Relaxed point defects in OsBiSe (P21/c)

Each is one defect in a periodic cell, named by the atoms that it adds and removes. Nearby atoms may have rearranged, and its site needn't be the most stable one. Unless it was free, the lattice is the bulk crystal's, which may come from another functional.

Os in place of one Se atom (Bi16Os17Se15, charge +1, atomic moments summing to 0.9 μB), loosely relaxed in r2SCAN:
48
Lattice="-3.968 6.4508 -6.0609 -3.968 -6.4508 -6.0609 -9.1785 6.4508 6.038" pbc="T T T"
Bi -7.231 -0.873 -8.315
Se -10.694 4.106 -8.017
Os -8.483 3.009 -7.873
Os -9.017 0.817 -7.221
Bi -5.967 -4.121 -6.81
Bi -12.549 2.335 -6.801
Bi -6.012 2.262 -6.78
Bi -15.073 4.143 -5.338
Bi -8.504 4.138 -5.297
Se -5.37 -0.866 -4.974
Os -9.678 0.158 -4.958
Se -11.951 5.603 -4.97
Se -5.367 5.584 -4.987
Os -9.693 6.549 -4.872
Os -16.268 6.552 -4.901
Os -6.083 -3.132 -4.222
Os -12.647 3.329 -4.241
Os -6.085 3.318 -4.224
Se -3.829 -4.071 -4.131
Se -10.4 2.387 -4.113
Se -3.817 2.37 -4.118
Bi -7.263 0.897 -3.752
Bi -13.848 7.353 -3.771
Bi -7.23 7.357 -3.767
Bi -9.813 -0.894 -2.307
Bi -3.21 -0.908 -2.294
Bi -9.802 5.558 -2.29
Se -13.244 4.098 -1.962
Se -13.269 10.538 -1.954
Os -10.995 3.137 -1.85
Se -6.701 4.064 -1.949
Os -4.436 3.102 -1.842
Os -11.011 9.59 -1.845
Os -7.375 -0.094 -1.185
Os -0.8 -0.075 -1.186
Os -13.916 6.345 -1.202
Os -7.312 6.366 -1.164
Se -5.11 0.845 -1.092
Se -11.69 0.862 -1.098
Se -11.682 7.323 -1.09
Bi -8.588 2.314 -0.73
Bi -11.087 4.142 0.727
Bi -4.536 4.117 0.72
Se -7.991 5.6 1.122
Os -12.296 6.546 1.176
Os -8.671 3.313 1.838
Se -6.415 2.36 1.946
Bi -9.888 7.372 2.287

Os in place of one Se atom (Bi16Os17Se15, charge -1, atomic moments summing to 1 μB), loosely relaxed in r2SCAN:
48
Lattice="-3.968 6.4508 -6.0609 -3.968 -6.4508 -6.0609 -9.1785 6.4508 6.038" pbc="T T T"
Bi -7.269 -0.842 -8.315
Se -10.714 4.12 -8.039
Os -8.488 3.079 -7.911
Os -8.99 0.88 -7.203
Bi -5.998 -4.122 -6.821
Bi -6.091 2.216 -6.781
Bi -12.556 2.327 -6.814
Bi -8.531 4.135 -5.312
Se -5.39 -0.858 -4.991
Os -9.733 0.143 -4.957
Se -11.974 5.602 -4.994
Se -5.388 5.582 -5.003
Os -16.281 6.543 -4.924
Os -9.716 6.556 -4.883
Os -12.668 3.327 -4.256
Os -6.106 -3.133 -4.24
Os -6.116 3.302 -4.236
Se -3.854 -4.084 -4.149
Se -10.415 2.39 -4.13
Se -3.842 2.372 -4.138
Bi -7.311 0.897 -3.785
Bi -13.868 7.345 -3.779
Bi -7.242 7.342 -3.746
Bi -9.832 -0.897 -2.322
Bi -3.225 -0.892 -2.311
Bi -9.813 5.555 -2.3
Se -13.268 4.095 -1.973
Se -6.71 4.077 -1.955
Se -13.295 10.526 -1.959
Os -11.02 3.14 -1.858
Os -4.449 3.113 -1.861
Os -11.024 9.593 -1.855
Os -7.398 -0.09 -1.194
Os -0.819 -0.072 -1.204
Os -13.925 6.331 -1.221
Os -7.356 6.344 -1.163
Se -11.705 0.862 -1.115
Se -5.135 0.858 -1.106
Se -11.7 7.323 -1.113
Bi -8.602 2.322 -0.749
Bi -11.11 4.136 0.716
Bi -4.558 4.131 0.701
Bi -11.121 10.591 0.706
Se -8.017 5.598 1.115
Os -12.309 6.552 1.158
Os -8.701 3.298 1.822
Se -6.436 2.361 1.931
Bi -9.904 7.37 2.268

Se in place of one Bi atom (Bi15Os16Se17, charge -1), loosely relaxed in r2SCAN:
48
Lattice="-3.968 6.4508 -6.0609 -3.968 -6.4508 -6.0609 -9.1785 6.4508 6.038" pbc="T T T"
Bi -7.218 -0.905 -8.359
Se -10.698 4.088 -7.997
Os -8.467 3.114 -7.883
Os -4.793 -0.087 -7.274
Se -9.108 0.86 -7.138
Bi -5.98 -4.12 -6.788
Bi -12.573 2.334 -6.803
Bi -5.989 2.335 -6.813
Bi -8.525 4.122 -5.311
Se -5.358 -0.898 -4.988
Se -11.99 5.602 -4.978
Se -5.414 5.574 -4.979
Os -9.711 0.088 -4.858
Os -16.325 6.537 -4.88
Os -9.729 6.549 -4.882
Os -6.116 -3.152 -4.2
Os -12.67 3.316 -4.22
Os -6.089 3.294 -4.227
Se -3.863 -4.093 -4.081
Se -3.822 2.298 -4.122
Se -10.41 2.374 -4.076
Bi -7.271 0.883 -3.783
Bi -7.305 7.347 -3.778
Bi -13.904 7.39 -3.811
Bi -3.225 -0.957 -2.327
Bi -9.835 -0.887 -2.29
Bi -9.811 5.572 -2.3
Se -13.27 4.093 -1.953
Se -6.69 4.096 -1.963
Se -13.283 10.556 -1.997
Os -4.442 3.12 -1.855
Os -11.032 9.593 -1.878
Os -10.988 3.187 -1.807
Os -7.402 -0.08 -1.204
Os -0.832 -0.079 -1.193
Os -7.393 6.376 -1.204
Se -5.127 0.844 -1.113
Se -11.724 0.893 -1.075
Se -11.715 7.312 -1.144
Bi -8.581 2.343 -0.768
Se -11.052 4.131 0.646
Bi -4.557 4.13 0.721
Bi -11.143 10.549 0.727
Se -8 5.612 1.058
Os -12.24 6.451 1.123
Os -8.714 3.369 1.756
Se -6.471 2.373 1.914
Bi -9.886 7.337 2.268

Se in place of one Os atom (Bi16Os15Se17, charge +2), relaxed in r2SCAN:
48
Lattice="-3.968 6.4508 -6.0609 -3.968 -6.4508 -6.0609 -9.1785 6.4508 6.038" pbc="T T T"
Bi -7.198 -0.947 -8.078
Se -10.692 4.135 -8.027
Os -8.442 3.189 -7.895
Os -4.767 -0.083 -7.209
Se -9.127 0.909 -7.172
Bi -12.529 2.341 -6.873
Bi -5.997 -4.129 -6.8
Bi -5.995 2.35 -6.812
Bi -8.532 4.16 -5.338
Se -5.538 5.553 -5.134
Se -11.958 5.556 -5.018
Se -5.421 -0.84 -4.943
Os -9.714 0.092 -4.914
Os -9.729 6.562 -4.876
Se -15.949 6.321 -4.599
Os -12.648 3.304 -4.252
Os -6.118 3.338 -4.258
Os -6.097 -3.109 -4.232
Se -10.391 2.365 -4.172
Se -3.839 -3.952 -4.051
Se -3.885 2.337 -4.092
Bi -7.32 0.929 -3.782
Bi -7.284 7.353 -3.802
Bi -13.611 7.363 -3.648
Bi -9.86 -0.869 -2.315
Bi -3.3 -0.859 -2.328
Bi -9.802 5.546 -2.327
Se -13.273 4.078 -1.955
Se -6.715 4.094 -1.969
Se -13.299 10.557 -2.001
Os -11.034 3.133 -1.903
Os -11.023 9.605 -1.878
Os -4.456 3.149 -1.838
Os -0.899 -0.079 -1.28
Se -11.813 0.891 -1.338
Os -7.427 -0.07 -1.205
Os -7.378 6.367 -1.24
Se -5.17 0.888 -1.089
Se -11.673 7.311 -1.104
Bi -8.617 2.337 -0.769
Bi -11.141 4.119 0.71
Bi -11.068 10.328 0.723
Bi -4.574 4.119 0.771
Se -7.992 5.596 1.034
Os -12.347 6.562 1.157
Os -8.696 3.338 1.799
Se -6.44 2.365 1.931
Bi -9.899 7.339 2.201

Se in place of one Os atom (Bi16Os15Se17, charge +4), relaxed in r2SCAN:
48
Lattice="-3.968 6.4508 -6.0609 -3.968 -6.4508 -6.0609 -9.1785 6.4508 6.038" pbc="T T T"
Bi -7.212 -0.944 -8.079
Se -10.692 4.137 -8.006
Os -8.447 3.176 -7.875
Os -4.784 -0.084 -7.194
Se -9.144 0.901 -7.168
Bi -12.532 2.342 -6.857
Bi -6.005 -4.116 -6.79
Bi -5.993 2.351 -6.783
Bi -8.558 4.149 -5.312
Se -5.677 5.534 -5.161
Se -11.984 5.567 -5.017
Se -5.418 -0.841 -4.933
Os -9.718 0.089 -4.905
Os -9.753 6.558 -4.871
Se -15.958 6.339 -4.641
Os -6.111 -3.094 -4.208
Se -10.394 2.355 -4.156
Os -12.644 3.313 -4.233
Os -6.062 3.362 -4.182
Se -3.845 2.329 -4.104
Se -3.851 -3.945 -4.04
Bi -7.321 0.917 -3.787
Bi -7.318 7.372 -3.773
Bi -13.618 7.37 -3.62
Bi -9.846 -0.891 -2.308
Bi -3.296 -0.874 -2.323
Bi -9.824 5.543 -2.307
Se -13.295 10.554 -1.97
Os -11.074 3.107 -1.902
Os -4.502 3.136 -1.884
Se -13.297 4.082 -1.949
Se -6.752 4.097 -1.933
Os -11.031 9.594 -1.875
Se -11.826 0.884 -1.385
Os -0.895 -0.083 -1.221
Os -7.428 -0.041 -1.194
Os -7.394 6.371 -1.218
Se -5.154 0.88 -1.065
Se -11.678 7.306 -1.094
Bi -8.645 2.333 -0.761
Bi -11.151 4.122 0.718
Bi -11.057 10.346 0.719
Bi -4.59 4.117 0.762
Se -8.001 5.601 1.054
Os -12.343 6.547 1.161
Os -8.72 3.337 1.812
Se -6.464 2.365 1.931
Bi -9.896 7.356 2.203

Se in place of one Os atom (Bi16Os15Se17, charge +3, atomic moments summing to 0.9 μB), relaxed in r2SCAN:
48
Lattice="-3.968 6.4508 -6.0609 -3.968 -6.4508 -6.0609 -9.1785 6.4508 6.038" pbc="T T T"
Bi -7.199 -0.937 -8.08
Se -10.686 4.136 -8.021
Os -8.438 3.183 -7.885
Os -4.767 -0.087 -7.204
Se -9.135 0.906 -7.175
Bi -12.524 2.339 -6.871
Bi -5.993 -4.124 -6.8
Bi -5.987 2.347 -6.803
Bi -8.536 4.158 -5.326
Se -5.605 5.545 -5.156
Se -11.961 5.559 -5.024
Se -5.412 -0.84 -4.939
Os -9.717 0.092 -4.913
Os -9.735 6.565 -4.881
Se -15.95 6.338 -4.618
Os -12.642 3.307 -4.251
Os -6.1 -3.103 -4.225
Se -10.387 2.364 -4.171
Os -6.081 3.343 -4.219
Se -3.852 2.336 -4.102
Se -3.842 -3.951 -4.046
Bi -7.321 0.916 -3.793
Bi -7.296 7.363 -3.792
Bi -13.606 7.362 -3.635
Bi -9.848 -0.88 -2.317
Bi -3.291 -0.867 -2.329
Bi -9.808 5.543 -2.325
Se -13.282 4.078 -1.962
Se -6.726 4.094 -1.952
Se -13.291 10.555 -1.991
Os -11.051 3.119 -1.909
Os -4.468 3.148 -1.867
Os -11.02 9.6 -1.882
Se -11.815 0.887 -1.369
Os -0.889 -0.08 -1.261
Os -7.421 -0.054 -1.206
Os -7.384 6.365 -1.234
Se -5.156 0.887 -1.085
Se -11.668 7.309 -1.103
Bi -8.628 2.335 -0.773
Bi -11.145 4.119 0.707
Bi -11.056 10.345 0.715
Bi -4.576 4.123 0.762
Se -7.995 5.595 1.039
Os -12.337 6.556 1.156
Os -8.706 3.334 1.8
Se -6.447 2.369 1.924
Bi -9.893 7.349 2.197

Se in place of one Bi atom (Bi31Os32Se33, charge +1), relaxed in r2SCAN:
96
Lattice="13.1464 0 0.0229 -5.2105 0 12.0989 -2.6052 -12.9017 6.0495" pbc="T T T"
Se 5.121 -0.87 1.085
Se 11.7 -0.869 1.093
Os 4.438 -3.138 1.842
Os 11.018 -3.136 1.849
Se 0.129 -4.1 1.948
Se 6.701 -4.091 1.96
Bi 0.715 -7.328 3.785
Bi 7.282 -7.343 3.781
Bi 0.709 -0.895 3.773
Bi 7.278 -0.888 3.781
Se 3.836 -2.35 4.116
Se 10.406 -2.348 4.122
Os -0.481 -3.31 4.221
Os 6.096 -3.304 4.234
Os 3.145 -6.527 4.868
Os 9.717 -6.541 4.878
Os 3.137 -0.085 4.867
Os 9.708 -0.079 4.888
Se -1.167 -5.588 4.963
Se 5.404 -5.572 4.988
Bi 1.948 -10.567 5.309
Bi 8.519 -10.573 5.321
Bi 1.951 -4.115 5.314
Bi 8.527 -4.12 5.32
Se -0.581 -8.789 6.75
Bi 5.972 -8.788 6.804
Bi -0.597 -2.344 6.8
Bi 5.991 -2.332 6.809
Se 2.531 -7.309 7.12
Se 9.122 -7.344 7.135
Se 2.533 -0.878 7.136
Os -1.793 -12.779 7.247
Os -1.709 -6.486 7.209
Se 9.108 -0.889 7.151
Os 4.77 -12.801 7.256
Os 4.797 -6.372 7.254
Os 1.751 -9.556 7.84
Os 8.421 -9.603 7.895
Os 8.423 -3.17 7.899
Os 1.836 -3.147 7.891
Se -2.514 -10.579 8.021
Se 4.03 -10.529 7.996
Se -2.463 -4.17 7.989
Se 4.1 -4.099 8.011
Bi 0.636 -11.996 8.343
Bi 0.662 -5.577 8.334
Bi 7.199 -12.006 8.357
Bi 7.228 -5.571 8.358
Bi -1.865 -7.376 9.813
Bi 4.672 -7.342 9.833
Bi -1.891 -0.911 9.826
Bi 4.679 -0.892 9.831
Se 1.215 -8.789 10.165
Se 7.806 -8.809 10.173
Se 1.229 -2.354 10.164
Se 7.81 -2.359 10.168
Os -3.072 -9.77 10.263
Os 3.461 -9.749 10.267
Os -3.081 -3.331 10.264
Os 3.492 -3.303 10.283
Os 0.535 -6.53 10.924
Os 7.109 -6.546 10.934
Os 0.527 -0.083 10.92
Os 7.11 -0.085 10.93
Se -3.782 -12.037 11.042
Se 2.788 -12.025 11.032
Se -3.77 -5.601 11.017
Se 2.795 -5.569 11.04
Bi -0.653 -10.57 11.369
Bi 5.908 -10.565 11.388
Bi -0.655 -4.118 11.368
Bi 5.921 -4.123 11.376
Bi -3.203 -2.333 12.843
Bi -3.194 -8.782 12.858
Bi 3.378 -8.78 12.858
Bi 3.372 -2.32 12.857
Se -0.072 -7.323 13.187
Se 6.502 -7.323 13.209
Os -4.392 -12.816 13.31
Os 2.188 -12.816 13.302
Os -4.384 -6.371 13.291
Os 2.187 -6.362 13.304
Os -0.768 -9.594 13.942
Os 5.807 -9.591 13.984
Se 1.492 -10.55 14.061
Se -5.089 -10.539 14.114
Bi -1.956 -12.01 14.394
Bi 4.618 -12.015 14.404
Bi -1.955 -5.555 14.389
Bi 4.616 -5.551 14.402
Se -1.376 -8.799 16.211
Se 5.182 -8.794 16.232
Os 0.882 -9.758 16.332
Os -5.691 -9.716 16.419
Se -6.384 -12.028 17.082
Se 0.183 -12.026 17.088

One Os vacancy (Bi32Os31Se32, charge -3, atomic moments summing to 0.9 μB), relaxed in r2SCAN:
95
Lattice="13.1464 0 0.0229 -5.2105 0 12.0989 -2.6052 -12.9017 6.0495" pbc="T T T"
Se 5.163 -0.857 1.111
Se 11.783 -0.865 1.102
Os 4.469 -3.157 1.842
Os 11.016 -3.143 1.851
Se 0.151 -4.093 1.956
Se 6.725 -4.098 1.957
Bi 0.637 -0.867 3.621
Bi 0.705 -7.356 3.791
Bi 7.29 -7.346 3.787
Bi 7.288 -0.88 3.778
Se 3.829 -2.336 4.087
Se 10.416 -2.344 4.123
Os -0.476 -3.291 4.222
Os 6.108 -3.298 4.238
Os 3.136 -6.519 4.868
Os 9.707 -6.543 4.893
Os 3.13 -0.08 4.851
Os 9.715 -0.084 4.883
Se -1.179 -5.58 4.985
Se 5.398 -5.564 4.983
Bi 1.932 -10.576 5.336
Bi 8.53 -10.583 5.338
Bi 1.947 -4.094 5.305
Bi 8.529 -4.115 5.332
Bi -0.617 -8.819 6.838
Bi 5.987 -8.782 6.817
Bi -0.589 -2.301 6.781
Bi 5.979 -2.319 6.805
Se 2.538 -7.321 7.133
Se 2.508 -0.872 7.099
Se 9.1 -0.873 7.149
Os 4.823 -12.818 7.247
Se 9.111 -7.32 7.16
Os -1.779 -6.36 7.253
Os 4.796 -6.356 7.25
Os 1.858 -9.609 7.915
Os 8.417 -9.576 7.922
Os 1.825 -3.136 7.889
Os 8.407 -3.147 7.908
Se 4.109 -10.557 8.013
Se -2.468 -4.09 8.011
Se 4.086 -4.089 8.007
Se -2.488 -10.562 8.076
Bi 0.595 -12.016 8.253
Bi 7.276 -12.041 8.34
Bi 0.652 -5.553 8.342
Bi 7.218 -5.553 8.36
Bi -1.9 -7.326 9.833
Bi 4.675 -7.337 9.831
Bi 4.665 -0.891 9.816
Bi -1.947 -0.848 9.858
Se 1.23 -8.809 10.164
Se 7.794 -8.789 10.187
Se 1.221 -2.339 10.162
Se 7.806 -2.337 10.183
Os 3.503 -9.756 10.288
Os -3.095 -9.724 10.294
Os -3.086 -3.303 10.292
Os 3.48 -3.301 10.279
Os 7.053 -0.082 10.849
Os 0.533 -6.53 10.922
Os 7.099 -6.526 10.94
Os 0.531 -0.079 10.925
Se -3.773 -12.027 11.049
Se 2.765 -12.027 11
Se -3.788 -5.562 11.046
Se 2.792 -5.569 11.041
Bi -0.665 -10.583 11.364
Bi 5.915 -10.577 11.375
Bi -0.666 -4.103 11.374
Bi 5.923 -4.099 11.376
Bi -3.2 -8.78 12.865
Bi 3.377 -8.787 12.857
Bi -3.177 -2.265 12.9
Bi 3.403 -2.322 12.854
Se -0.067 -7.332 13.187
Se 6.501 -7.325 13.206
Os -4.4 -12.803 13.307
Os 2.173 -12.812 13.289
Os -4.385 -6.37 13.309
Os 2.197 -6.373 13.307
Os -0.775 -9.596 13.947
Os 5.797 -9.594 13.946
Se 1.487 -10.554 14.06
Se -5.09 -10.547 14.061
Bi -1.966 -12.013 14.399
Bi 4.608 -12.007 14.394
Bi -1.958 -5.55 14.391
Bi 4.621 -5.554 14.408
Se -1.377 -8.801 16.224
Se 5.199 -8.813 16.23
Os -5.695 -9.764 16.321
Os 0.887 -9.753 16.335
Se 0.188 -12.025 17.075
Se -6.395 -12.043 17.177

One Os vacancy (Bi32Os31Se32, charge -4), relaxed in r2SCAN:
95
Lattice="13.1464 0 0.0229 -5.2105 0 12.0989 -2.6052 -12.9017 6.0495" pbc="T T T"
Se 5.153 -0.855 1.113
Se 11.825 -0.846 1.128
Os 4.462 -3.157 1.843
Os 11.005 -3.147 1.841
Se 0.144 -4.084 1.953
Se 6.722 -4.095 1.955
Bi 0.663 -0.85 3.623
Bi 0.7 -7.357 3.794
Bi 7.29 -7.344 3.785
Bi 7.289 -0.877 3.775
Se 3.827 -2.331 4.093
Se 10.421 -2.343 4.115
Os -0.469 -3.283 4.224
Os 6.108 -3.297 4.238
Os 3.134 -6.518 4.866
Os 9.705 -6.548 4.895
Os 3.15 -0.081 4.877
Os 9.72 -0.086 4.874
Se -1.184 -5.576 4.979
Se 5.396 -5.563 4.982
Bi 1.918 -10.578 5.341
Bi 8.527 -10.594 5.332
Bi 1.945 -4.093 5.305
Bi 8.531 -4.116 5.327
Bi -0.622 -8.824 6.837
Bi 5.988 -8.783 6.816
Bi -0.588 -2.296 6.778
Bi 5.979 -2.315 6.807
Se 2.536 -7.323 7.133
Se 2.508 -0.872 7.109
Se 9.097 -0.874 7.138
Os 4.813 -12.818 7.244
Se 9.112 -7.323 7.16
Os 4.796 -6.356 7.249
Os -1.779 -6.36 7.253
Os 1.854 -9.611 7.917
Os 8.415 -9.577 7.92
Os 1.819 -3.138 7.889
Os 8.406 -3.149 7.901
Se 4.107 -10.558 8.011
Se -2.468 -4.087 8.01
Se 4.082 -4.089 8.008
Se -2.489 -10.573 8.079
Bi 7.288 -12.06 8.319
Bi 0.584 -12.02 8.281
Bi 0.649 -5.554 8.341
Bi 7.218 -5.555 8.359
Bi -1.9 -7.325 9.832
Bi 4.673 -7.335 9.83
Bi 4.66 -0.888 9.822
Bi -1.97 -0.834 9.861
Se 1.231 -8.809 10.167
Se 7.794 -8.787 10.182
Se 1.21 -2.337 10.162
Se 7.8 -2.325 10.17
Os 3.507 -9.755 10.287
Os -3.093 -9.722 10.297
Os -3.09 -3.301 10.289
Os 3.469 -3.298 10.277
Os 7.034 -0.082 10.798
Os 0.529 -6.529 10.922
Os 7.095 -6.523 10.938
Os 0.516 -0.079 10.928
Se -3.77 -12.027 11.046
Se 2.774 -12.024 11.008
Se -3.793 -5.559 11.046
Se 2.789 -5.565 11.041
Bi -0.662 -10.587 11.37
Bi 5.919 -10.579 11.368
Bi -0.674 -4.102 11.374
Bi 5.919 -4.09 11.37
Bi 3.408 -2.316 12.849
Bi -3.202 -8.777 12.867
Bi 3.376 -8.786 12.855
Bi -3.185 -2.257 12.897
Se -0.069 -7.331 13.189
Se 6.5 -7.321 13.206
Os -4.404 -12.8 13.303
Os 2.175 -12.81 13.3
Os -4.387 -6.364 13.311
Os 2.195 -6.371 13.304
Os -0.778 -9.595 13.949
Os 5.796 -9.591 13.934
Se 1.488 -10.555 14.066
Se -5.094 -10.546 14.061
Bi -1.973 -12.012 14.402
Bi 4.612 -12.003 14.387
Bi -1.963 -5.549 14.393
Bi 4.619 -5.549 14.406
Se -1.383 -8.802 16.226
Se 5.196 -8.817 16.224
Os -5.698 -9.762 16.322
Os 0.883 -9.749 16.337
Se 0.176 -12.024 17.07
Se -6.393 -12.052 17.23
